Relaxed structures from a DFT study of randomly placed interstitial H atoms in WSi2 (I4/mmm); 12.2 per 100 lattice sites

They can include metastable forms, forms that only their symmetry keeps from distorting, and reference structures, such as a clean host or a free molecule. Many lattices were held, and may come from another functional. Learned potentials proposed many of the starting structures, and made any amorphous part.

A periodic cell (23 H, 126 Si and 63 W atoms), relaxed in PBEsol with the lattice free:
212
Lattice="-11.3355 4.8518 3.9379 6.482 9.6995 7.8939 1.611 8.0887 -11.8404" pbc="T T T"
Si 1.627 8.257 -9.249
Si -1.599 11.174 -9.24
Si -4.892 11.29 -9.177
Si 1.645 11.307 -9.205
W -0.01 6.475 -7.888
W -3.244 9.695 -7.904
W 0.009 9.701 -7.897
W -9.711 12.937 -7.884
W -6.482 12.934 -7.903
W 0.038 12.896 -7.895
W 3.238 12.923 -7.905
H -3.326 11.322 -7.007
Si -1.619 8.125 -6.605
Si 1.633 8.115 -6.581
Si -8.095 11.299 -6.605
Si -1.518 11.271 -6.556
Si 1.665 11.289 -6.591
Si -5.031 11.294 -6.539
Si 1.632 14.549 -6.548
Si -1.853 14.621 -6.524
Si 5.045 14.565 -6.52
Si -3.105 6.467 -5.311
Si -0.15 6.455 -5.325
Si -6.486 9.692 -5.252
Si -3.234 9.684 -5.251
Si 0.017 9.682 -5.263
Si 3.254 9.689 -5.271
Si 0.038 12.75 -5.287
Si -3.126 12.915 -5.266
Si 3.253 12.914 -5.26
Si -6.641 12.961 -5.304
H 1.582 6.472 -4.839
H -9.695 11.377 -4.817
H -4.902 12.941 -4.844
H -0.034 14.423 -4.822
W -1.618 4.848 -3.953
W -4.823 8.107 -3.951
W -1.63 8.094 -3.96
W -4.863 11.295 -3.955
W -1.616 11.308 -3.954
W 1.618 11.309 -3.951
W 4.867 14.545 -3.957
W -8.088 14.56 -3.954
W -4.867 14.57 -3.954
W 1.614 4.842 -3.937
W 1.646 8.105 -3.943
W -8.067 11.316 -3.936
W -1.654 14.561 -3.943
W 1.638 14.552 -3.942
W -1.671 17.759 -3.949
W 1.627 17.78 -3.943
H -6.471 7.996 -3.085
H 0.002 8.053 -3.057
H 4.839 16.172 -3.06
H 3.249 11.242 -3.043
Si 0.005 3.244 -2.646
Si -0.012 6.32 -2.572
Si -3.216 6.471 -2.631
Si 3.26 9.532 -2.569
Si -9.723 9.673 -2.638
Si -3.233 9.706 -2.627
Si -6.457 9.795 -2.609
Si 0.003 9.831 -2.584
Si -3.257 12.903 -2.635
Si -0.008 12.908 -2.627
Si -6.468 12.963 -2.635
Si 3.256 13.038 -2.606
Si -6.473 16.175 -2.646
Si -3.278 16.187 -2.648
Si -0.015 16.184 -2.621
Si 3.103 16.192 -2.592
Si 6.595 16.17 -2.6
Si -3.368 19.404 -2.6
Si 0.139 19.404 -2.57
Si 3.222 19.383 -2.638
Si -1.801 14.548 -1.371
Si -4.832 4.829 -1.33
Si -1.632 4.834 -1.316
Si 1.622 4.859 -1.279
Si -8.117 8.095 -1.328
Si -4.833 8.102 -1.321
Si -1.632 8.1 -1.308
Si 1.618 8.077 -1.277
Si -7.981 11.344 -1.343
Si -4.838 11.326 -1.306
Si -1.641 11.329 -1.306
Si 1.631 11.32 -1.287
Si 4.864 11.281 -1.285
Si -4.874 14.546 -1.318
Si 1.706 14.534 -1.317
Si 4.868 14.569 -1.279
Si -4.87 17.742 -1.312
Si -1.632 17.757 -1.322
Si 1.618 17.775 -1.285
Si 4.864 17.797 -1.305
Si -1.648 21.028 -1.301
H -0.026 1.616 -0.901
H -0.108 14.549 -0.888
W -3.253 3.221 0.006
W -0.002 3.244 0.001
W -6.466 6.454 -0.029
W -3.21 6.491 -0.018
W -0.003 6.465 -0.005
W 3.239 6.47 0.003
W -6.487 9.707 -0.019
W -3.245 9.703 -0.004
W -0.005 9.716 -0.006
W 3.251 9.695 0.002
W -6.476 12.935 -0.006
W -3.254 12.938 -0.01
W -0.01 12.925 0.009
W 3.251 12.933 -0.004
W -6.465 16.159 -0.009
W -3.256 16.152 -0.012
W -0.01 16.183 0.011
W 3.246 16.175 -0.002
W -3.253 19.418 -0.014
W -0.006 19.391 -0.005
H -3.208 4.867 0.93
H -8.085 6.515 0.875
H -4.846 6.504 0.881
H -3.292 17.772 0.873
Si -1.623 1.621 1.301
Si -8.108 4.708 1.338
Si -1.446 4.85 1.344
Si 1.638 4.859 1.314
Si -1.593 8.096 1.278
Si 1.628 8.074 1.292
Si -8.086 8.257 1.346
Si -4.885 8.262 1.341
Si -8.083 11.322 1.325
Si -4.867 11.329 1.302
Si -1.656 11.32 1.277
Si 1.628 11.315 1.277
Si 4.897 11.307 1.288
Si -4.864 14.541 1.31
Si -1.676 14.543 1.295
Si 1.64 14.548 1.293
Si 4.875 14.524 1.279
Si -1.504 17.8 1.327
Si 1.628 17.798 1.304
Si -5.029 4.705 1.377
Si -5.025 17.773 1.355
Si -9.593 6.474 2.596
Si 0.028 6.5 2.614
Si 3.262 6.47 2.613
Si -3.228 6.668 2.582
Si -3.224 9.74 2.632
Si -0.136 9.721 2.58
Si 3.397 9.7 2.579
Si -6.447 12.919 2.646
Si -3.258 12.927 2.622
Si -0.158 12.926 2.576
Si 3.388 12.916 2.583
Si 6.487 12.927 2.633
Si -3.256 16.133 2.641
Si -0.136 16.113 2.577
Si -3.235 19.283 2.615
Si -6.484 6.497 2.657
Si -6.482 9.752 2.653
H -3.225 4.926 3.033
H 1.636 9.723 3.017
H 1.594 12.938 3.024
H 1.612 16.187 3.048
W -4.874 4.866 3.941
W -8.09 8.096 3.929
W -4.865 8.105 3.93
W -1.606 8.104 3.943
W 1.621 8.098 3.944
W 4.862 8.089 3.948
W -4.858 11.318 3.938
W -1.622 11.328 3.943
W 4.866 11.318 3.949
W -4.852 14.549 3.935
W -1.62 14.548 3.938
W -4.853 17.785 3.928
W -1.629 17.772 3.929
W 1.627 11.327 3.954
W 1.636 14.553 3.954
H -1.835 6.433 4.806
H 1.812 6.451 4.792
Si -9.682 6.52 5.235
Si -6.494 6.498 5.249
Si -3.277 9.718 5.239
Si -6.463 12.915 5.232
Si 0.021 12.946 5.244
Si -3.292 12.956 5.223
Si -6.484 9.716 5.253
Si 0.019 9.73 5.254
Si 3.245 9.685 5.251
Si 3.248 12.946 5.252
Si -0.012 15.998 5.316
Si -3.245 16.166 5.25
Si -1.627 8.133 6.538
Si 4.719 11.323 6.525
Si -1.634 11.532 6.468
Si -8.089 8.097 6.572
Si -4.901 8.129 6.585
Si 1.626 8.109 6.575
Si 4.885 8.141 6.59
Si -4.88 11.324 6.555
Si 1.617 11.317 6.572
Si -1.656 14.534 6.566
Si -4.85 14.559 6.566
H -1.632 9.958 7.085
W -6.48 9.708 7.889
W 3.24 9.721 7.885
W -3.251 12.946 7.876
W -0.008 12.913 7.882
W -3.239 16.166 7.885
H -3.197 11.317 8.768
Si -4.859 14.546 9.183

A periodic cell (23 H, 126 Si and 63 W atoms), relaxed in PBEsol with the lattice free:
212
Lattice="-11.3212 4.8349 3.9473 6.4857 9.7094 7.893 -1.6066 8.0892 -11.8493" pbc="T T T"
Si -1.759 8.087 -9.258
H -6.64 11.313 -8.692
W -6.458 9.668 -7.877
W -3.21 9.705 -7.893
W 0.027 9.712 -7.887
W -12.913 12.919 -7.902
W -9.706 12.927 -7.901
W -3.205 12.93 -7.901
H -8.057 12.678 -7.106
Si -4.829 8.06 -6.608
Si -1.612 8.055 -6.591
Si -11.319 11.271 -6.587
Si -4.831 11.308 -6.613
Si -1.572 11.325 -6.636
Si 1.649 14.518 -6.605
Si -8.133 11.069 -6.506
Si -6.524 13.096 -5.358
Si -0.132 16.012 -5.358
Si -3.216 6.313 -5.297
Si -6.425 9.531 -5.288
Si -0.128 9.714 -5.293
Si -3.21 9.818 -5.325
Si -9.599 12.93 -5.303
Si 0.034 12.931 -5.27
Si -3.026 12.961 -5.349
Si -6.431 16.027 -5.314
Si -3.213 16.162 -5.27
Si -0.01 6.43 -5.243
Si -9.742 9.641 -5.235
H -3.221 8.056 -4.85
H -6.478 11.331 -4.862
H -11.375 12.913 -4.85
H 1.638 9.713 -4.833
H -4.663 12.91 -4.789
H 1.625 16.183 -4.844
W -8.099 11.283 -3.951
W -1.596 11.323 -3.962
W -8.072 14.564 -3.958
W -1.609 4.843 -3.944
W -8.078 8.078 -3.95
W -4.845 8.063 -3.934
W -1.599 8.078 -3.932
W -4.856 11.246 -3.933
W -11.31 11.282 -3.941
W 1.627 11.34 -3.932
W -4.835 14.543 -3.926
W -1.603 14.555 -3.946
W 1.625 14.563 -3.947
W -8.077 17.769 -3.949
W -4.804 17.767 -3.949
W 1.683 17.802 -3.907
H -3.213 11.475 -3.075
H -8.123 12.929 -3.059
Si 0.014 3.26 -2.644
Si -3.23 6.421 -2.627
Si 0.004 6.444 -2.647
Si -6.472 6.459 -2.646
Si -3.242 9.614 -2.602
Si -9.702 9.678 -2.627
Si -6.474 9.66 -2.613
Si -0.015 9.7 -2.641
Si -9.845 12.884 -2.58
Si -6.348 12.888 -2.58
Si 3.267 12.946 -2.643
Si 0.005 12.952 -2.643
Si -9.691 16.18 -2.643
Si -6.458 16.182 -2.64
Si -3.188 16.178 -2.636
Si -0.004 16.187 -2.615
Si 3.284 16.162 -2.646
Si -6.462 19.383 -2.646
Si 0.017 19.392 -2.615
Si -3.16 13.106 -2.541
Si 1.782 8.085 -1.357
Si 1.636 11.18 -1.358
Si 1.642 14.699 -1.358
Si -4.836 17.928 -1.36
Si -4.856 4.842 -1.326
Si -1.603 4.839 -1.312
Si -11.315 8.085 -1.319
Si -8.094 8.078 -1.329
Si -4.857 8.066 -1.33
Si -1.719 8.06 -1.339
Si -8.083 11.279 -1.296
Si -4.836 11.278 -1.28
Si -1.57 11.326 -1.303
Si -4.844 14.452 -1.307
Si -7.937 14.568 -1.342
Si -1.56 14.582 -1.287
Si -8.078 17.782 -1.313
Si -1.599 17.788 -1.312
Si 1.649 17.794 -1.307
Si -4.814 20.986 -1.303
H 0.055 8.08 -0.896
H 1.63 12.926 -0.91
H -4.834 16.223 -0.892
W -3.235 3.234 0.001
W 0.006 3.241 0.002
W -6.506 6.432 -0.021
W -9.706 6.46 -0.005
W -3.224 6.455 -0.003
W 0.008 6.453 0.007
W -9.695 9.685 -0.001
W -6.455 9.688 0.008
W -3.203 9.693 0.001
W 0.018 9.711 0.01
W 3.25 9.711 -0.006
W -9.703 12.907 0.005
W -6.457 12.922 -0.007
W -3.219 12.937 0.004
W 0.011 12.952 0.014
W 3.258 12.952 0
W -6.47 16.176 0.002
W -3.208 16.178 0.004
W 0.023 16.186 -0.005
W 3.274 16.17 -0.005
W -6.448 19.384 -0.006
W -3.221 19.383 -0.003
H -4.862 6.461 0.878
H -6.43 8.056 0.898
Si -1.597 1.633 1.31
Si -4.858 4.714 1.348
Si -8.109 4.874 1.31
Si -1.594 4.855 1.305
Si 1.63 4.855 1.314
Si -1.607 8.045 1.309
Si -8.228 8.069 1.341
Si 1.664 8.066 1.312
Si -8.087 11.303 1.287
Si -4.851 11.325 1.295
Si -1.604 11.326 1.271
Si 1.663 11.3 1.297
Si 4.897 14.539 1.295
Si -8.027 14.552 1.303
Si -4.856 14.57 1.319
Si -1.623 14.587 1.292
Si 1.661 14.604 1.272
Si -4.839 17.785 1.332
Si -1.621 17.757 1.313
Si -4.668 8.21 1.391
Si 0.179 13.102 2.537
Si -6.674 3.185 2.563
Si -3.118 3.22 2.614
Si 0.016 3.24 2.626
Si -6.487 6.448 2.64
Si -3.181 6.442 2.642
Si 0.022 6.449 2.622
Si 3.233 6.463 2.628
Si 0.042 9.562 2.585
Si -9.723 9.714 2.643
Si -6.614 9.722 2.613
Si -3.059 9.741 2.609
Si 3.242 9.713 2.62
Si -6.456 12.93 2.636
Si 3.26 12.943 2.628
Si -3.361 12.952 2.593
Si -6.452 16.171 2.64
Si -3.227 16.171 2.635
Si 0.02 16.175 2.629
Si -6.452 19.384 2.632
Si -9.693 6.476 2.672
H -1.591 12.93 3.034
H -4.863 9.712 3.077
H -0.006 11.334 3.052
W 1.636 4.848 3.942
W -4.799 4.903 3.944
W -8.094 8.087 3.935
W -4.831 8.063 3.946
W -1.599 8.081 3.932
W -8.081 11.306 3.945
W 4.863 11.344 3.944
W -4.84 14.561 3.947
W -1.603 14.562 3.934
W 1.641 14.562 3.944
W -4.837 17.778 3.946
W 1.629 8.082 3.952
W -4.837 11.334 3.955
W -1.631 11.314 3.978
W 1.629 11.342 3.957
H 5.039 9.699 4.782
Si 0.005 6.449 5.194
Si -3.17 6.482 5.23
Si -6.515 6.572 5.242
Si -0.03 9.688 5.24
Si 3.166 9.704 5.246
Si -6.485 12.939 5.243
Si 3.267 12.978 5.242
Si -6.492 16.19 5.236
Si -3.183 16.198 5.228
Si -9.716 6.482 5.259
Si -6.502 9.689 5.259
Si -3.198 9.684 5.26
Si -3.215 12.956 5.255
Si -0.03 13.008 5.26
Si -4.841 11.362 6.512
Si 1.456 11.488 6.493
Si -4.824 14.782 6.47
Si -8.098 8.082 6.586
Si 5.006 8.068 6.554
Si -1.615 11.316 6.575
Si 5.009 11.354 6.554
Si -1.623 14.557 6.576
H -4.842 9.635 7.024
H 1.659 9.7 7.019
H 3.205 11.321 6.991
H -4.854 13.227 7.114
W 0.016 9.7 7.885
W -6.502 12.876 7.901
W -3.21 12.915 7.901
W -0.013 12.944 7.904
Si -1.606 11.287 9.177
Si -4.627 14.571 9.279

A periodic cell (23 H, 126 Si and 63 W atoms), relaxed in PBEsol with the lattice free:
212
Lattice="-4.8598 -4.8581 11.8424 -9.7052 9.7038 0.0009 -6.4848 -9.7191 -7.8983" pbc="T T T"
W -16.174 -0.012 -7.888
Si -8.094 -8.063 -6.577
Si -11.149 -4.73 -6.46
Si -14.513 -1.629 -6.549
Si -9.677 -3.198 -5.254
Si -16.051 0.036 -5.282
Si -12.917 0.018 -5.251
Si -9.698 -6.516 -5.239
Si -6.499 -6.457 -5.25
Si -12.937 -3.231 -5.222
H -8.094 -9.707 -4.835
W -11.344 -4.885 -3.953
W -4.859 -4.868 -3.958
W -14.569 -1.626 -3.959
W -8.069 -1.587 -3.964
W -14.55 1.632 -3.95
W -8.109 -11.342 -3.937
W -8.094 -8.082 -3.933
W -8.105 -4.869 -3.944
W -11.339 -1.628 -3.94
W -11.323 1.607 -3.944
H -8.277 -3.229 -3.096
H -4.759 -3.24 -3.094
H -9.709 -1.63 -3.057
Si -9.721 -6.501 -2.654
Si -12.964 -0.01 -2.659
Si -9.754 -9.736 -2.628
Si -12.996 -6.522 -2.649
Si -6.465 -6.464 -2.647
Si -12.998 -3.253 -2.638
Si -3.089 -3.262 -2.602
Si -16.172 -3.236 -2.61
Si -6.492 -3.244 -2.568
Si -16.164 -0.021 -2.635
Si -6.469 -0.022 -2.613
Si -9.721 0.13 -2.59
Si -9.93 3.232 -2.554
Si -12.938 3.258 -2.644
Si -9.915 -3.424 -2.53
Si -8.229 -8.106 -1.354
Si -11.408 -5.081 -1.358
Si -14.423 1.617 -1.355
Si -11.353 -8.117 -1.318
Si -14.579 -4.877 -1.307
Si -8.077 -4.914 -1.3
Si -4.849 -4.887 -1.294
Si -1.579 -1.737 -1.345
Si -17.769 -1.597 -1.304
Si -14.576 -1.623 -1.313
Si -8.085 -1.596 -1.283
Si -4.835 -1.6 -1.3
Si -11.375 -1.502 -1.322
Si -11.38 1.584 -1.282
Si -8.104 1.581 -1.28
Si -4.837 1.559 -1.325
Si -11.334 4.851 -1.27
Si -8.122 4.864 -1.326
H -6.477 -8.096 -0.899
H -11.368 -3.35 -0.855
W -12.964 -9.712 -0.004
W -9.722 -9.697 -0.009
W -16.182 -6.489 0
W -12.97 -6.501 0.004
W -9.727 -6.508 -0.01
W -6.474 -6.473 0.001
W -6.471 -3.251 -0.017
W -16.181 -3.247 -0.005
W -12.98 -3.248 0.007
W -9.698 -3.233 -0.008
W -3.233 -3.231 -0.009
W -16.183 -0.019 0.007
W -12.974 -0.014 0
W -9.733 -0.023 0.002
W -6.471 -0.002 -0.005
W -3.252 0.006 0.024
W -12.952 3.228 0.005
W -9.738 3.219 0.012
W -6.513 3.207 -0.028
W -9.706 6.477 0.016
H -6.333 4.848 0.845
H -9.644 -11.333 0.881
H -9.757 -4.872 0.879
H -4.862 3.237 0.862
H -8.08 6.232 0.867
Si -11.437 -11.311 1.331
Si -14.558 -8.098 1.296
Si -11.341 -8.102 1.311
Si -8.099 -8.108 1.325
Si -7.965 -4.871 1.338
Si -4.855 -4.865 1.309
Si -17.828 -4.843 1.288
Si -14.559 -4.849 1.298
Si -8.063 -1.655 1.291
Si -4.872 -1.655 1.299
Si -14.574 -1.625 1.316
Si -11.39 -1.641 1.308
Si -1.658 -1.625 1.304
Si -4.88 1.498 1.347
Si -14.557 1.612 1.324
Si -11.378 1.589 1.299
Si -8.092 1.57 1.309
Si -11.368 4.854 1.308
Si -11.503 -4.891 1.372
Si -17.641 -1.629 1.362
Si -8.176 4.611 1.407
Si -12.948 -9.669 2.648
Si -9.713 -9.695 2.649
Si -12.974 -6.505 2.639
Si -9.716 -6.526 2.625
Si -6.457 -6.507 2.634
Si -16.193 -6.315 2.567
Si -16.166 -3.255 2.641
Si -19.418 -3.241 2.629
Si -12.982 -3.222 2.648
Si -9.74 -3.234 2.608
Si -6.459 -3.235 2.614
Si -3.237 -3.242 2.619
Si -9.729 -0.222 2.557
Si -16.16 0.016 2.649
Si -12.973 0 2.637
Si -6.497 -0.028 2.638
Si -3.358 -0.024 2.614
Si -12.962 3.226 2.634
Si -9.801 3.179 2.605
Si -9.744 6.661 2.599
Si -6.471 3.175 2.672
H -16.162 -7.997 3.037
H -9.729 1.384 3.118
H -9.718 5.009 3.099
W -14.574 -11.332 3.933
W -11.351 -11.331 3.939
W -17.794 -8.075 3.923
W -11.339 -8.099 3.947
W -8.089 -8.102 3.943
W -17.789 -4.865 3.931
W -14.577 -4.874 3.942
W -11.352 -4.861 3.938
W -8.058 -4.903 3.904
W -4.863 -4.869 3.935
W -17.793 -1.627 3.935
W -11.357 -1.616 3.944
W -8.097 -1.625 3.945
W -4.872 -1.613 3.943
W -14.568 1.618 3.945
W -8.084 1.595 3.949
W -4.859 1.598 3.94
W -8.079 4.836 3.947
W -14.559 -8.103 3.962
W -14.574 -1.627 3.95
W -11.364 1.62 3.964
W -11.345 4.852 3.957
H -9.695 -4.881 4.794
H -19.393 -4.655 4.804
H -8.221 -3.277 4.781
H -4.678 -3.248 4.798
Si -12.982 -6.493 5.23
Si -13.008 -3.258 5.236
Si -16.193 -3.237 5.248
Si -16.181 -0.006 5.248
Si -13.005 0.01 5.238
Si -12.99 3.255 5.244
Si -12.942 -9.728 5.261
Si -9.706 -9.712 5.25
Si -9.684 -6.639 5.279
Si -16.181 -6.45 5.275
Si -6.466 -6.491 5.254
Si -6.465 -3.262 5.325
Si -3.052 -3.233 5.334
Si -9.879 -3.097 5.325
Si -19.408 -3.014 5.317
Si -9.701 -0.005 5.261
Si -6.475 -0.003 5.259
Si -9.675 3.252 5.262
Si -11.349 -5.062 6.51
Si -11.415 -1.57 6.511
Si -11.336 1.84 6.507
Si -11.349 -8.125 6.562
Si -8.053 -8.11 6.572
Si -8.065 -4.906 6.597
Si -4.847 -4.887 6.599
Si -14.584 -4.849 6.556
Si -17.758 -1.603 6.593
Si -14.6 -1.631 6.56
Si -8.06 -1.587 6.582
Si -4.861 -1.594 6.591
Si -14.573 1.621 6.574
Si -8.098 1.617 6.58
Si -11.299 4.835 6.603
H -11.358 -3.432 7.042
H -11.34 0.253 7.066
W -9.717 -6.466 7.874
W -6.474 -6.483 7.902
W -12.974 -3.272 7.89
W -9.699 -3.271 7.874
W -6.475 -3.238 7.891
W -16.175 -0.007 7.899
W -12.98 0.005 7.902
W -9.696 0.009 7.895
W -12.954 3.23 7.899
W -12.941 6.46 7.885
H -9.601 -1.651 8.724
H -13.192 -1.637 8.739
Si -8.102 -4.868 9.191
Si -4.841 -4.843 9.19
Si -7.933 -1.612 9.24
Si -14.548 1.608 9.201
Si -11.349 1.642 9.205
Si -11.371 -1.651 9.273
Si -6.455 -3.152 10.516
Si -9.682 -0.087 10.471
Si -12.945 3.248 10.5
H -6.496 -4.896 10.973
